Relaxed crystal structures

BaNiTe2 (Cmcm), relaxed in r2SCAN:
{"group": "Cmcm", "cell": {"a": 7.678, "b": 11.938, "c": 5.721}, "sites": [["Ba", "4c", 0, 0.3545, 0.25], ["Ni", "4a", 0, 0, 0], ["Te", "8g", 0.2248, 0.0987, 0.25]]}

Cs2Ni3HfTe6 (R-3m), relaxed in r2SCAN:
{"group": "R-3m", "cell": {"a": 7.821, "c": 22.078}, "sites": [["Cs", "6c", 0, 0, 0.2077], ["Hf", "3a", 0, 0, 0], ["Ni", "9e", 0.5, 0, 0], ["Te", "18h", 0.1832, 0.8168, 0.0642]]}

Hf6Ni5Sb8 (I-4), relaxed in r2SCAN:
{"group": "I-4", "cell": {"a": 9.021, "c": 8.971}, "sites": [["Hf", "2b", 0, 0, 0.5], ["Hf", "2c", 0, 0.5, 0.25], ["Hf", "8g", 0.3784, 0.75, 0.3765], ["Ni", "2d", 0, 0.5, 0.75], ["Ni", "8g", 0.8773, 0.7534, 0.3711], ["Sb", "8g", 0.0826, 0.836, 0.1966], ["Sb", "8g", 0.33, 0.0802, 0.4574]]}

CsNi3ScHf2Te6 (P31m), relaxed in r2SCAN:
{"group": "P31m", "cell": {"a": 7.227, "c": 9.7}, "sites": [["Cs", "1a", 0, 0, 0.51], ["Sc", "1a", 0, 0, -0.0117], ["Hf", "2b", "1/3", "2/3", -0.0074], ["Ni", "3c", 0.6632, 0, 0.093], ["Te", "3c", 0.3324, 0, 0.1941], ["Te", "3c", 0.6594, 0, 0.8241]]}

TlNi3ScHf3Te8 (P3m1), relaxed in r2SCAN:
{"group": "P3m1", "cell": {"a": 8.279, "c": 8.46}, "sites": [["Tl", "1a", 0, 0, 0.515], ["Sc", "1a", 0, 0, -0.008], ["Hf", "3d", 0.5049, 0.4951, -0.0028], ["Ni", "3d", 0.1712, 0.8288, 0.1083], ["Te", "3d", 0.1715, 0.8285, 0.802], ["Te", "1c", "2/3", "1/3", 0.7956], ["Te", "3d", 0.8307, 0.1693, 0.2182], ["Te", "1b", "1/3", "2/3", 0.2349]]}

TlNi3ScHf3Te8 (Cm), relaxed in r2SCAN:
{"group": "Cm", "cell": {"a": 14.282, "b": 8.319, "c": 8.589, "beta": 89.55}, "sites": [["Tl", "2a", 0.005, 0, 0.515], ["Sc", "2a", 0.0124, 0, 0.9936], ["Hf", "2a", 0.503, 0, 0.9878], ["Hf", "4b", 0.2514, 0.2403, 0.9932], ["Ni", "2a", 0.6728, 0, 0.1001], ["Ni", "4b", 0.9183, 0.25, 0.1019], ["Te", "2a", 0.1753, 0, 0.7914], ["Te", "2a", 0.6744, 0, 0.8015], ["Te", "4b", 0.9199, 0.2508, 0.8008], ["Te", "2a", 0.8371, 0, 0.2201], ["Te", "2a", 0.334, 0, 0.2135], ["Te", "4b", 0.588, 0.2493, 0.2119]]}

CsLaNi3Hf2Te6 (P31m), relaxed in r2SCAN:
{"group": "P31m", "cell": {"a": 7.427, "c": 9.606}, "sites": [["Cs", "1a", 0, 0, 0.5], ["La", "1a", 0, 0, 0.9542], ["Hf", "2b", "1/3", "2/3", 0.9945], ["Ni", "3c", 0.6565, 0, 0.0901], ["Te", "3c", 0.3323, 0, 0.1891], ["Te", "3c", 0.6143, 0, 0.8142]]}

CsYNi4Hf4Te10 (Cm), relaxed in r2SCAN:
{"group": "Cm", "cell": {"a": 7.198, "b": 21.02, "c": 9.665, "beta": 90.12}, "sites": [["Cs", "2a", -0.0052, 0, 0.5053], ["Y", "2a", 0.0214, 0, 0.9838], ["Hf", "4b", -0.0025, 0.2014, 0.9928], ["Hf", "4b", 0.9956, 0.4017, 0.9964], ["Ni", "4b", 0.3357, 0.2018, 0.0935], ["Ni", "4b", 0.3248, 0.3957, 0.0923], ["Te", "2a", 0.3656, 0, 0.811], ["Te", "4b", 0.3319, 0.1978, 0.8256], ["Te", "4b", 0.3241, 0.3941, 0.8218], ["Te", "2a", 0.6644, 0, 0.1858], ["Te", "4b", 0.6654, 0.2008, 0.2012], ["Te", "4b", 0.6683, 0.3971, 0.1895]]}

TlNi3ScHf3Te8 (P3m1), relaxed in r2SCAN:
{"group": "P3m1", "cell": {"a": 4.149, "c": 30.302}, "sites": [["Sc", "1a", 0, 0, 0], ["Tl", "1a", 0, 0, 0.1313], ["Hf", "1a", 0, 0, 0.2946], ["Hf", "1a", 0, 0, 0.5315], ["Hf", "1a", 0, 0, 0.7681], ["Ni", "1b", "1/3", "2/3", 0.3266], ["Ni", "1b", "1/3", "2/3", 0.5635], ["Ni", "1b", "1/3", "2/3", 0.8001], ["Te", "1b", "1/3", "2/3", 0.2401], ["Te", "1b", "1/3", "2/3", 0.4776], ["Te", "1b", "1/3", "2/3", 0.714], ["Te", "1b", "1/3", "2/3", 0.9494], ["Te", "1c", "2/3", "1/3", 0.0613], ["Te", "1c", "2/3", "1/3", 0.3603], ["Te", "1c", "2/3", "1/3", 0.5976], ["Te", "1c", "2/3", "1/3", 0.8339]]}

TlNi3ScHf3Te8 (Pm), relaxed in r2SCAN:
{"group": "Pm", "cell": {"a": 14.446, "b": 4.136, "c": 8.471, "beta": 89.02}, "sites": [["Tl", "1a", 0, 0, 0.51], ["Sc", "1a", 0.9965, 0, 0.9969], ["Hf", "1b", 0.2543, 0.5, 0.9787], ["Hf", "1a", 0.5022, 0, 0.9825], ["Hf", "1b", 0.7552, 0.5, 0.997], ["Ni", "1a", 0.1728, 0, 0.095], ["Ni", "1b", 0.418, 0.5, 0.0959], ["Ni", "1a", 0.6625, 0, 0.1032], ["Te", "1a", 0.1686, 0, 0.7907], ["Te", "1b", 0.4227, 0.5, 0.7871], ["Te", "1a", 0.6742, 0, 0.799], ["Te", "1b", 0.9181, 0.5, 0.7982], ["Te", "1a", 0.8304, 0, 0.2094], ["Te", "1b", 0.0861, 0.5, 0.2073], ["Te", "1a", 0.3346, 0, 0.2177], ["Te", "1b", 0.5798, 0.5, 0.224]]}
